Relaxed structures from a DFT study of the reaction Ge (adatom) + Si (top layer) → Ge (top layer) + Si (adatom) (incorporation of an adatom) on clean Si(001)-2×1, strained by −1.5% in its plane

They can include metastable forms and reference structures, such as a clean host or a free molecule. Learned potentials proposed many of the starting structures, and made any amorphous part.

A slab (GeH32Si112), relaxed in r2SCAN+rVV10 with the first 64 atoms held:
145
Lattice="15.1441 0 0 0 15.1441 0 0 0 25" pbc="T T F"
H 1.893 0.771 6
H 5.679 0.771 6
H 9.465 0.771 6
H 13.251 0.771 6
H 1.893 3.015 6
H 5.679 3.015 6
H 9.465 3.015 6
H 13.251 3.015 6
H 1.893 4.557 6
H 5.679 4.557 6
H 9.465 4.557 6
H 13.251 4.557 6
H 1.893 6.801 6
H 5.679 6.801 6
H 9.465 6.801 6
H 13.251 6.801 6
H 1.893 8.343 6
H 5.679 8.343 6
H 9.465 8.343 6
H 13.251 8.343 6
H 1.893 10.587 6
H 5.679 10.587 6
H 9.465 10.587 6
H 13.251 10.587 6
H 1.893 12.129 6
H 5.679 12.129 6
H 9.465 12.129 6
H 13.251 12.129 6
H 1.893 14.373 6
H 5.679 14.373 6
H 9.465 14.373 6
H 13.251 14.373 6
Si 1.893 1.893 6.98
Si 5.679 1.893 6.98
Si 9.465 1.893 6.98
Si 13.251 1.893 6.98
Si 1.893 5.679 6.98
Si 5.679 5.679 6.98
Si 9.465 5.679 6.98
Si 13.251 5.679 6.98
Si 1.893 9.465 6.98
Si 5.679 9.465 6.98
Si 9.465 9.465 6.98
Si 13.251 9.465 6.98
Si 1.893 13.251 6.98
Si 5.679 13.251 6.98
Si 9.465 13.251 6.98
Si 13.251 13.251 6.98
Si 0 1.893 8.354
Si 3.786 1.893 8.354
Si 7.572 1.893 8.354
Si 11.358 1.893 8.354
Si 0 5.679 8.354
Si 3.786 5.679 8.354
Si 7.572 5.679 8.354
Si 11.358 5.679 8.354
Si 0 9.465 8.354
Si 3.786 9.465 8.354
Si 7.572 9.465 8.354
Si 11.358 9.465 8.354
Si 0 13.251 8.354
Si 3.786 13.251 8.354
Si 7.572 13.251 8.354
Si 11.358 13.251 8.354
Si 3.806 0 9.728
Si 7.51 0 9.727
Si 11.374 0 9.726
Si 15.078 0 9.727
Si 3.846 3.783 9.72
Si 7.569 3.789 9.733
Si 11.412 3.787 9.73
Si 15.128 3.786 9.724
Si 3.8 7.572 9.723
Si 7.501 7.572 9.72
Si 11.383 7.572 9.717
Si 15.081 7.572 9.724
Si 3.846 11.361 9.72
Si 7.57 11.355 9.734
Si 11.413 11.357 9.73
Si 15.129 11.359 9.724
Si 1.865 0.001 11
Si 9.439 0 11.006
Si 1.92 3.788 11.003
Si 9.5 3.811 11.041
Si 1.863 7.573 11.001
Si 9.44 7.572 10.977
Si 9.5 11.333 11.041
Si 1.921 11.358 11.003
Si 5.653 0 11.199
Si 13.218 0 11.196
Si 5.706 3.772 11.176
Si 13.277 3.778 11.185
Si 5.642 7.572 11.189
Si 13.222 7.572 11.192
Si 5.707 11.372 11.177
Si 13.277 11.365 11.185
Si 1.893 1.894 12.346
Si 1.886 5.682 12.349
Si 1.886 9.463 12.35
Si 1.894 13.252 12.346
Si 9.467 1.894 12.355
Si 9.469 5.73 12.372
Si 9.469 9.413 12.371
Si 9.468 13.25 12.357
Si 5.685 1.894 12.618
Si 13.25 1.892 12.615
Si 5.661 5.659 12.582
Si 13.238 5.67 12.6
Si 5.662 9.485 12.584
Si 13.239 9.473 12.6
Si 5.685 13.25 12.617
Si 13.25 13.25 12.615
Si 0.096 1.776 13.889
Si 7.675 1.782 13.901
Si 3.69 2.007 13.889
Si 11.263 2.009 13.898
Si 3.693 5.559 13.881
Si 11.25 5.656 13.908
Si 0.083 5.788 13.884
Si 7.639 5.785 13.855
Si 0.082 9.352 13.887
Si 7.64 9.357 13.855
Si 11.25 9.487 13.907
Si 3.693 9.587 13.882
Si 3.69 13.139 13.889
Si 11.264 13.135 13.899
Si 0.097 13.363 13.888
Si 7.675 13.361 13.902
Si 2.796 0.001 14.627
Si 10.372 0 14.649
Si 0.984 3.784 14.624
Si 8.566 3.797 14.625
Si 2.827 7.573 14.612
Si 8.566 11.346 14.625
Si 0.984 11.355 14.625
Si 10.101 7.571 15.185
Si 10.776 11.318 15.35
Si 8.154 0 15.4
Si 3.199 3.787 15.386
Si 10.776 3.825 15.351
Si 0.599 7.569 15.376
Si 7.786 7.571 15.424
Ge 12.338 7.574 15.436
Si 3.199 11.359 15.387
Si 0.582 15.141 15.39

A slab (GeH32Si112), relaxed in r2SCAN+rVV10 with the first 64 atoms held:
145
Lattice="15.1441 0 0 0 15.1441 0 0 0 25" pbc="T T F"
H 1.893 0.771 6
H 5.679 0.771 6
H 9.465 0.771 6
H 13.251 0.771 6
H 1.893 3.015 6
H 5.679 3.015 6
H 9.465 3.015 6
H 13.251 3.015 6
H 1.893 4.557 6
H 5.679 4.557 6
H 9.465 4.557 6
H 13.251 4.557 6
H 1.893 6.801 6
H 5.679 6.801 6
H 9.465 6.801 6
H 13.251 6.801 6
H 1.893 8.343 6
H 5.679 8.343 6
H 9.465 8.343 6
H 13.251 8.343 6
H 1.893 10.587 6
H 5.679 10.587 6
H 9.465 10.587 6
H 13.251 10.587 6
H 1.893 12.129 6
H 5.679 12.129 6
H 9.465 12.129 6
H 13.251 12.129 6
H 1.893 14.373 6
H 5.679 14.373 6
H 9.465 14.373 6
H 13.251 14.373 6
Si 1.893 1.893 6.98
Si 5.679 1.893 6.98
Si 9.465 1.893 6.98
Si 13.251 1.893 6.98
Si 1.893 5.679 6.98
Si 5.679 5.679 6.98
Si 9.465 5.679 6.98
Si 13.251 5.679 6.98
Si 1.893 9.465 6.98
Si 5.679 9.465 6.98
Si 9.465 9.465 6.98
Si 13.251 9.465 6.98
Si 1.893 13.251 6.98
Si 5.679 13.251 6.98
Si 9.465 13.251 6.98
Si 13.251 13.251 6.98
Si 0 1.893 8.354
Si 3.786 1.893 8.354
Si 7.572 1.893 8.354
Si 11.358 1.893 8.354
Si 0 5.679 8.354
Si 3.786 5.679 8.354
Si 7.572 5.679 8.354
Si 11.358 5.679 8.354
Si 0 9.465 8.354
Si 3.786 9.465 8.354
Si 7.572 9.465 8.354
Si 11.358 9.465 8.354
Si 0 13.251 8.354
Si 3.786 13.251 8.354
Si 7.572 13.251 8.354
Si 11.358 13.251 8.354
Si 3.794 0 9.729
Si 7.517 0.004 9.718
Si 11.379 0.002 9.722
Si 3.848 3.786 9.725
Si 7.551 3.786 9.729
Si 11.421 3.786 9.726
Si 15.125 3.786 9.726
Si 3.793 7.572 9.729
Si 7.516 7.569 9.719
Si 11.378 7.57 9.722
Si 15.103 7.578 9.743
Si 3.849 11.358 9.714
Si 7.557 11.358 9.722
Si 11.417 11.358 9.724
Si 15.109 11.358 9.719
Si 15.103 15.138 9.743
Si 9.441 0.002 10.999
Si 1.92 3.785 11.001
Si 9.491 3.786 11.002
Si 9.44 7.569 10.999
Si 1.913 11.357 10.971
Si 9.49 11.358 11.004
Si 1.884 7.602 11.056
Si 1.884 15.113 11.056
Si 5.653 0.022 11.17
Si 13.225 0.004 11.189
Si 5.702 3.787 11.198
Si 13.278 3.786 11.197
Si 5.652 7.553 11.171
Si 13.224 7.567 11.188
Si 5.704 11.359 11.177
Si 13.265 11.358 11.197
Si 9.461 1.893 12.346
Si 9.46 5.679 12.348
Si 9.453 9.46 12.344
Si 9.454 13.255 12.345
Si 1.896 1.896 12.358
Si 1.895 5.674 12.357
Si 1.851 9.533 12.383
Si 1.852 13.182 12.383
Si 5.67 1.895 12.62
Si 13.246 1.892 12.617
Si 5.67 5.679 12.619
Si 13.245 5.679 12.616
Si 5.685 9.448 12.567
Si 13.235 9.451 12.605
Si 5.686 13.272 12.564
Si 13.237 13.264 12.606
Si 0.093 1.791 13.895
Si 7.664 1.78 13.887
Si 3.683 2.016 13.91
Si 11.254 2.004 13.893
Si 3.682 5.561 13.908
Si 11.254 5.571 13.893
Si 0.093 5.778 13.893
Si 7.662 5.793 13.89
Si 7.65 9.346 13.879
Si 0.074 9.477 13.889
Si 3.706 9.571 13.875
Si 11.248 9.58 13.889
Si 11.249 13.138 13.889
Si 0.077 13.235 13.892
Si 3.708 13.152 13.872
Si 7.649 13.371 13.879
Si 2.778 0.008 14.642
Si 8.553 3.787 14.631
Si 2.778 7.57 14.643
Si 10.356 7.577 14.631
Si 8.528 11.359 14.618
Si 10.356 15.141 14.63
Si 0.998 3.785 14.656
Si 0.565 7.621 15.296
Si 2.172 11.358 15.291
Si 0.566 15.092 15.299
Si 8.137 -0.001 15.389
Si 3.216 3.789 15.425
Si 10.767 3.787 15.388
Si 8.137 7.574 15.391
Si 10.747 11.359 15.388
Si 15.069 11.354 15.375
Ge 4.436 11.366 15.57

A slab (GeH32Si112), relaxed in r2SCAN+rVV10 with the first 64 atoms held:
145
Lattice="15.1441 0 0 0 15.1441 0 0 0 25" pbc="T T F"
H 1.893 0.771 6
H 5.679 0.771 6
H 9.465 0.771 6
H 13.251 0.771 6
H 1.893 3.015 6
H 5.679 3.015 6
H 9.465 3.015 6
H 13.251 3.015 6
H 1.893 4.557 6
H 5.679 4.557 6
H 9.465 4.557 6
H 13.251 4.557 6
H 1.893 6.801 6
H 5.679 6.801 6
H 9.465 6.801 6
H 13.251 6.801 6
H 1.893 8.343 6
H 5.679 8.343 6
H 9.465 8.343 6
H 13.251 8.343 6
H 1.893 10.587 6
H 5.679 10.587 6
H 9.465 10.587 6
H 13.251 10.587 6
H 1.893 12.129 6
H 5.679 12.129 6
H 9.465 12.129 6
H 13.251 12.129 6
H 1.893 14.373 6
H 5.679 14.373 6
H 9.465 14.373 6
H 13.251 14.373 6
Si 1.893 1.893 6.98
Si 5.679 1.893 6.98
Si 9.465 1.893 6.98
Si 13.251 1.893 6.98
Si 1.893 5.679 6.98
Si 5.679 5.679 6.98
Si 9.465 5.679 6.98
Si 13.251 5.679 6.98
Si 1.893 9.465 6.98
Si 5.679 9.465 6.98
Si 9.465 9.465 6.98
Si 13.251 9.465 6.98
Si 1.893 13.251 6.98
Si 5.679 13.251 6.98
Si 9.465 13.251 6.98
Si 13.251 13.251 6.98
Si 0 1.893 8.354
Si 3.786 1.893 8.354
Si 7.572 1.893 8.354
Si 11.358 1.893 8.354
Si 0 5.679 8.354
Si 3.786 5.679 8.354
Si 7.572 5.679 8.354
Si 11.358 5.679 8.354
Si 0 9.465 8.354
Si 3.786 9.465 8.354
Si 7.572 9.465 8.354
Si 11.358 9.465 8.354
Si 0 13.251 8.354
Si 3.786 13.251 8.354
Si 7.572 13.251 8.354
Si 11.358 13.251 8.354
Si 3.838 0.003 9.716
Si 15.114 -0.001 9.732
Si 3.809 3.784 9.73
Si 7.527 3.792 9.744
Si 11.368 3.787 9.736
Si 15.073 3.79 9.732
Si 3.836 7.568 9.718
Si 7.541 7.57 9.727
Si 11.396 7.578 9.73
Si 15.135 7.563 9.712
Si 3.808 11.358 9.719
Si 7.526 11.359 9.728
Si 11.38 11.357 9.718
Si 15.11 11.37 9.702
Si 7.564 15.137 9.734
Si 11.414 15.138 9.733
Si 1.914 0.004 10.999
Si 1.864 3.786 10.999
Si 1.915 7.57 11.004
Si 9.466 7.55 11.026
Si 9.454 11.333 11.018
Si 1.875 11.358 11.001
Si 9.496 15.119 11.038
Si 9.452 3.805 11.053
Si 13.257 11.402 11.135
Si 5.696 0.015 11.172
Si 13.267 0.002 11.212
Si 5.657 3.791 11.203
Si 13.211 3.802 11.209
Si 5.682 7.548 11.181
Si 13.284 7.547 11.151
Si 5.657 11.351 11.177
Si 1.89 1.894 12.346
Si 1.886 5.676 12.35
Si 1.871 9.466 12.346
Si 1.898 13.254 12.339
Si 9.475 1.881 12.371
Si 9.436 5.697 12.423
Si 9.381 9.449 12.379
Si 9.555 13.2 12.389
Si 13.328 9.484 12.461
Si 5.678 1.888 12.614
Si 13.246 1.905 12.624
Si 5.693 5.674 12.634
Si 13.225 5.704 12.638
Si 5.627 9.453 12.573
Si 13.256 13.245 12.631
Si 5.635 13.26 12.566
Si 11.341 9.482 13.65
Si 7.625 13.248 13.823
Si 3.686 1.788 13.889
Si 11.261 1.814 13.913
Si 0.096 2.01 13.894
Si 7.666 1.981 13.904
Si 0.085 5.567 13.885
Si 7.668 5.692 13.934
Si 3.687 5.799 13.886
Si 3.666 9.347 13.879
Si 7.553 9.258 13.903
Si 0.064 9.58 13.882
Si 0.11 13.139 13.882
Si 3.682 13.372 13.893
Si 11.256 5.851 13.979
Si 11.298 13.26 13.979
Si 0.99 0.004 14.63
Si 8.652 0.017 14.639
Si 2.795 3.797 14.629
Si 0.961 7.578 14.621
Si 8.457 11.244 14.576
Si 2.791 11.358 14.616
Si 10.334 3.822 14.672
Si 10.409 7.758 15.14
Si 10.737 11.25 15.151
Si 8.12 3.809 15.317
Si 3.205 0.01 15.391
Si 0.579 3.792 15.39
Si 3.178 7.577 15.385
Si 0.573 11.355 15.378
Si 10.845 15.133 15.388
Ge 7.973 7.516 15.521
Si 11.921 9.348 15.969

A slab (GeH32Si112), relaxed in r2SCAN+rVV10 with the first 64 atoms held:
145
Lattice="15.1441 0 0 0 15.1441 0 0 0 25" pbc="T T F"
H 1.893 0.771 6
H 5.679 0.771 6
H 9.465 0.771 6
H 13.251 0.771 6
H 1.893 3.015 6
H 5.679 3.015 6
H 9.465 3.015 6
H 13.251 3.015 6
H 1.893 4.557 6
H 5.679 4.557 6
H 9.465 4.557 6
H 13.251 4.557 6
H 1.893 6.801 6
H 5.679 6.801 6
H 9.465 6.801 6
H 13.251 6.801 6
H 1.893 8.343 6
H 5.679 8.343 6
H 9.465 8.343 6
H 13.251 8.343 6
H 1.893 10.587 6
H 5.679 10.587 6
H 9.465 10.587 6
H 13.251 10.587 6
H 1.893 12.129 6
H 5.679 12.129 6
H 9.465 12.129 6
H 13.251 12.129 6
H 1.893 14.373 6
H 5.679 14.373 6
H 9.465 14.373 6
H 13.251 14.373 6
Si 1.893 1.893 6.98
Si 5.679 1.893 6.98
Si 9.465 1.893 6.98
Si 13.251 1.893 6.98
Si 1.893 5.679 6.98
Si 5.679 5.679 6.98
Si 9.465 5.679 6.98
Si 13.251 5.679 6.98
Si 1.893 9.465 6.98
Si 5.679 9.465 6.98
Si 9.465 9.465 6.98
Si 13.251 9.465 6.98
Si 1.893 13.251 6.98
Si 5.679 13.251 6.98
Si 9.465 13.251 6.98
Si 13.251 13.251 6.98
Si 0 1.893 8.354
Si 3.786 1.893 8.354
Si 7.572 1.893 8.354
Si 11.358 1.893 8.354
Si 0 5.679 8.354
Si 3.786 5.679 8.354
Si 7.572 5.679 8.354
Si 11.358 5.679 8.354
Si 0 9.465 8.354
Si 3.786 9.465 8.354
Si 7.572 9.465 8.354
Si 11.358 9.465 8.354
Si 0 13.251 8.354
Si 3.786 13.251 8.354
Si 7.572 13.251 8.354
Si 11.358 13.251 8.354
Si 3.804 0.001 9.721
Si 15.079 0 9.727
Si 3.847 3.784 9.723
Si 7.57 3.789 9.741
Si 11.413 3.789 9.738
Si 15.113 3.791 9.737
Si 3.796 7.569 9.719
Si 7.507 7.571 9.727
Si 11.369 7.573 9.726
Si 15.095 7.562 9.708
Si 0.003 11.369 9.705
Si 3.844 11.361 9.718
Si 7.552 11.362 9.724
Si 11.41 11.358 9.722
Si 7.523 15.137 9.74
Si 11.373 15.137 9.735
Si 1.867 0.005 10.998
Si 1.918 3.79 11
Si 9.432 7.544 11.013
Si 1.864 7.57 11.001
Si 9.483 11.334 11.014
Si 1.922 11.358 11.002
Si 9.449 15.117 11.045
Si 9.502 3.806 11.051
Si 13.299 11.392 11.139
Si 5.648 0.007 11.189
Si 13.22 0.011 11.202
Si 5.705 3.783 11.187
Si 13.264 3.811 11.219
Si 13.243 7.54 11.151
Si 5.637 7.557 11.179
Si 5.698 11.363 11.178
Si 1.894 1.896 12.344
Si 1.871 9.464 12.345
Si 1.898 13.255 12.34
Si 9.473 1.883 12.368
Si 1.889 5.68 12.351
Si 9.493 5.701 12.422
Si 9.385 9.44 12.35
Si 9.492 13.194 12.404
Si 13.326 9.474 12.467
Si 5.682 1.894 12.615
Si 13.25 1.906 12.624
Si 5.678 5.668 12.605
Si 5.625 9.463 12.569
Si 13.275 13.25 12.609
Si 5.659 13.257 12.599
Si 13.217 5.708 12.66
Si 11.33 9.482 13.642
Si 0.102 1.791 13.889
Si 7.672 1.792 13.895
Si 3.69 2.007 13.888
Si 11.269 2.037 13.918
Si 3.692 5.566 13.886
Si 0.089 5.803 13.892
Si 7.649 5.795 13.898
Si 7.574 9.301 13.864
Si 0.064 9.355 13.885
Si 3.665 9.572 13.875
Si 3.682 13.136 13.893
Si 11.321 13.151 13.945
Si 0.111 13.372 13.886
Si 7.634 13.374 13.899
Si 11.24 5.742 13.998
Si 2.796 0.003 14.628
Si 0.991 3.801 14.629
Si 8.551 3.806 14.633
Si 2.783 7.566 14.622
Si 8.377 11.316 14.58
Si 0.972 11.352 14.619
Si 10.389 0.023 14.667
Si 10.486 7.725 15.109
Si 10.66 11.219 15.164
Si 0.582 0.008 15.39
Si 8.165 0.005 15.377
Si 3.207 3.789 15.386
Si 10.755 3.843 15.37
Si 0.564 7.584 15.389
Si 3.189 11.348 15.384
Ge 8.043 7.581 15.521
Si 11.93 9.37 15.969

A slab (GeH32Si112), relaxed in r2SCAN+rVV10 with the first 64 atoms held:
145
Lattice="15.1441 0 0 0 15.1441 0 0 0 25" pbc="T T F"
H 1.893 0.771 6
H 5.679 0.771 6
H 9.465 0.771 6
H 13.251 0.771 6
H 1.893 3.015 6
H 5.679 3.015 6
H 9.465 3.015 6
H 13.251 3.015 6
H 1.893 4.557 6
H 5.679 4.557 6
H 9.465 4.557 6
H 13.251 4.557 6
H 1.893 6.801 6
H 5.679 6.801 6
H 9.465 6.801 6
H 13.251 6.801 6
H 1.893 8.343 6
H 5.679 8.343 6
H 9.465 8.343 6
H 13.251 8.343 6
H 1.893 10.587 6
H 5.679 10.587 6
H 9.465 10.587 6
H 13.251 10.587 6
H 1.893 12.129 6
H 5.679 12.129 6
H 9.465 12.129 6
H 13.251 12.129 6
H 1.893 14.373 6
H 5.679 14.373 6
H 9.465 14.373 6
H 13.251 14.373 6
Si 1.893 1.893 6.98
Si 5.679 1.893 6.98
Si 9.465 1.893 6.98
Si 13.251 1.893 6.98
Si 1.893 5.679 6.98
Si 5.679 5.679 6.98
Si 9.465 5.679 6.98
Si 13.251 5.679 6.98
Si 1.893 9.465 6.98
Si 5.679 9.465 6.98
Si 9.465 9.465 6.98
Si 13.251 9.465 6.98
Si 1.893 13.251 6.98
Si 5.679 13.251 6.98
Si 9.465 13.251 6.98
Si 13.251 13.251 6.98
Si 0 1.893 8.354
Si 3.786 1.893 8.354
Si 7.572 1.893 8.354
Si 11.358 1.893 8.354
Si 0 5.679 8.354
Si 3.786 5.679 8.354
Si 7.572 5.679 8.354
Si 11.358 5.679 8.354
Si 0 9.465 8.354
Si 3.786 9.465 8.354
Si 7.572 9.465 8.354
Si 11.358 9.465 8.354
Si 0 13.251 8.354
Si 3.786 13.251 8.354
Si 7.572 13.251 8.354
Si 11.358 13.251 8.354
Si 7.51 0.001 9.723
Si 3.832 3.793 9.738
Si 7.556 3.786 9.724
Si 11.419 3.787 9.73
Si 15.126 3.792 9.732
Si 3.806 7.569 9.724
Si 7.512 7.57 9.719
Si 11.356 7.561 9.703
Si 15.092 7.573 9.719
Si 3.852 11.36 9.725
Si 7.568 11.36 9.722
Si 11.407 11.367 9.711
Si 15.138 11.357 9.727
Si 3.789 15.142 9.738
Si 11.39 15.139 9.738
Si 15.087 15.142 9.736
Si 1.905 3.811 11.04
Si 9.489 3.788 11.011
Si 1.873 7.593 11.01
Si 9.437 7.572 10.999
Si 1.932 11.382 11.018
Si 9.498 11.352 11.014
Si 1.856 15.128 11.043
Si 9.44 15.139 10.999
Si 13.205 7.537 11.134
Si 5.651 0.003 11.188
Si 5.706 3.779 11.185
Si 13.282 3.773 11.2
Si 5.658 7.572 11.181
Si 5.722 11.376 11.175
Si 13.263 11.392 11.15
Si 13.24 15.117 11.222
Si 9.46 1.888 12.346
Si 1.882 1.903 12.363
Si 1.862 5.732 12.396
Si 9.454 5.688 12.352
Si 1.972 9.48 12.354
Si 9.486 9.452 12.358
Si 1.868 13.238 12.413
Si 9.47 13.251 12.355
Si 13.183 9.455 12.459
Si 5.675 1.893 12.613
Si 13.252 1.88 12.624
Si 5.698 5.672 12.592
Si 13.232 5.68 12.601
Si 5.734 9.477 12.57
Si 5.685 13.261 12.606
Si 13.293 13.22 12.665
Si 0.027 9.451 13.647
Si 0.089 1.751 13.916
Si 7.663 1.774 13.891
Si 3.682 1.998 13.888
Si 11.255 1.994 13.887
Si 3.719 5.568 13.882
Si 11.257 5.569 13.881
Si 0.038 5.785 13.942
Si 7.664 5.793 13.897
Si 7.687 9.364 13.882
Si 3.788 9.648 13.872
Si 11.309 9.568 13.884
Si 3.709 13.136 13.893
Si 11.273 13.13 13.894
Si 7.667 13.37 13.892
Si 0.133 13.192 14
Si 8.554 3.783 14.613
Si 2.989 7.628 14.587
Si 10.414 7.581 14.643
Si 8.576 11.367 14.61
Si 2.81 15.127 14.642
Si 10.366 15.131 14.634
Si 0.969 3.767 14.661
Si 0.922 11.211 15.099
Si 0.707 7.714 15.164
Si 8.149 -0.001 15.393
Si 3.194 3.791 15.368
Si 10.767 3.784 15.376
Si 10.794 11.344 15.378
Si 3.299 11.363 15.412
Si 0.604 15.091 15.373
Ge 8.129 7.585 15.518
Si 14.615 9.583 15.977

A slab (GeH32Si112), relaxed in r2SCAN+rVV10 with the first 64 atoms held:
145
Lattice="15.1441 0 0 0 15.1441 0 0 0 25" pbc="T T F"
H 1.893 0.771 6
H 5.679 0.771 6
H 9.465 0.771 6
H 13.251 0.771 6
H 1.893 3.015 6
H 5.679 3.015 6
H 9.465 3.015 6
H 13.251 3.015 6
H 1.893 4.557 6
H 5.679 4.557 6
H 9.465 4.557 6
H 13.251 4.557 6
H 1.893 6.801 6
H 5.679 6.801 6
H 9.465 6.801 6
H 13.251 6.801 6
H 1.893 8.343 6
H 5.679 8.343 6
H 9.465 8.343 6
H 13.251 8.343 6
H 1.893 10.587 6
H 5.679 10.587 6
H 9.465 10.587 6
H 13.251 10.587 6
H 1.893 12.129 6
H 5.679 12.129 6
H 9.465 12.129 6
H 13.251 12.129 6
H 1.893 14.373 6
H 5.679 14.373 6
H 9.465 14.373 6
H 13.251 14.373 6
Si 1.893 1.893 6.98
Si 5.679 1.893 6.98
Si 9.465 1.893 6.98
Si 13.251 1.893 6.98
Si 1.893 5.679 6.98
Si 5.679 5.679 6.98
Si 9.465 5.679 6.98
Si 13.251 5.679 6.98
Si 1.893 9.465 6.98
Si 5.679 9.465 6.98
Si 9.465 9.465 6.98
Si 13.251 9.465 6.98
Si 1.893 13.251 6.98
Si 5.679 13.251 6.98
Si 9.465 13.251 6.98
Si 13.251 13.251 6.98
Si 0 1.893 8.354
Si 3.786 1.893 8.354
Si 7.572 1.893 8.354
Si 11.358 1.893 8.354
Si 0 5.679 8.354
Si 3.786 5.679 8.354
Si 7.572 5.679 8.354
Si 11.358 5.679 8.354
Si 0 9.465 8.354
Si 3.786 9.465 8.354
Si 7.572 9.465 8.354
Si 11.358 9.465 8.354
Si 0 13.251 8.354
Si 3.786 13.251 8.354
Si 7.572 13.251 8.354
Si 11.358 13.251 8.354
Si 3.781 0.011 9.704
Si 7.517 0 9.72
Si 11.376 0.003 9.724
Si 15.083 0.002 9.719
Si 3.849 3.785 9.726
Si 7.556 3.781 9.736
Si 11.403 3.78 9.742
Si 15.125 3.787 9.72
Si 3.819 7.577 9.738
Si 7.514 7.575 9.735
Si 11.364 7.575 9.737
Si 15.086 7.571 9.722
Si 3.837 11.349 9.706
Si 7.568 11.358 9.731
Si 11.422 11.356 9.73
Si 15.137 11.356 9.718
Si 1.862 0 11.002
Si 1.917 3.791 10.997
Si 1.871 7.577 11
Si 9.43 7.589 11.037
Si 9.505 11.328 11.031
Si 1.926 11.357 11.001
Si 9.443 15.123 11.01
Si 5.628 0.035 11.137
Si 9.477 3.768 11.052
Si 13.229 0.001 11.181
Si 5.707 3.796 11.198
Si 13.281 3.791 11.186
Si 5.668 7.6 11.223
Si 13.228 7.569 11.185
Si 5.689 11.328 11.15
Si 13.297 11.343 11.176
Si 1.886 1.898 12.338
Si 1.892 5.683 12.343
Si 1.917 13.251 12.346
Si 9.43 1.84 12.4
Si 9.448 5.683 12.372
Si 1.903 9.467 12.351
Si 9.433 9.466 12.424
Si 9.54 13.238 12.358
Si 5.604 13.262 12.464
Si 5.653 1.891 12.608
Si 13.27 1.897 12.597
Si 5.68 5.688 12.618
Si 13.253 5.679 12.608
Si 13.263 9.455 12.601
Si 13.306 13.243 12.574
Si 5.721 9.5 12.662
Si 7.593 13.267 13.648
Si 0.103 1.776 13.892
Si 7.604 1.78 13.947
Si 3.672 2.016 13.884
Si 11.289 2.004 13.884
Si 3.686 5.576 13.886
Si 11.263 5.59 13.885
Si 0.097 5.791 13.887
Si 7.651 5.817 13.918
Si 0.102 9.35 13.888
Si 3.703 9.592 13.892
Si 11.291 9.569 13.891
Si 3.724 13.143 13.886
Si 11.359 13.073 13.875
Si 0.123 13.354 13.878
Si 7.695 9.522 14.007
Si 0.989 3.786 14.627
Si 8.531 3.802 14.647
Si 2.805 7.587 14.628
Si 1.009 11.35 14.624
Si 2.812 15.14 14.617
Si 10.557 15.09 14.598
Si 10.389 7.593 14.661
Si 8.488 11.502 15.09
Si 8.275 14.999 15.169
Si 3.203 3.795 15.389
Si 10.754 3.79 15.353
Si 0.588 7.571 15.385
Si 10.866 11.347 15.402
Si 3.228 11.371 15.389
Si 0.595 15.132 15.383
Ge 8.12 7.618 15.525
Si 7.042 13.127 15.978
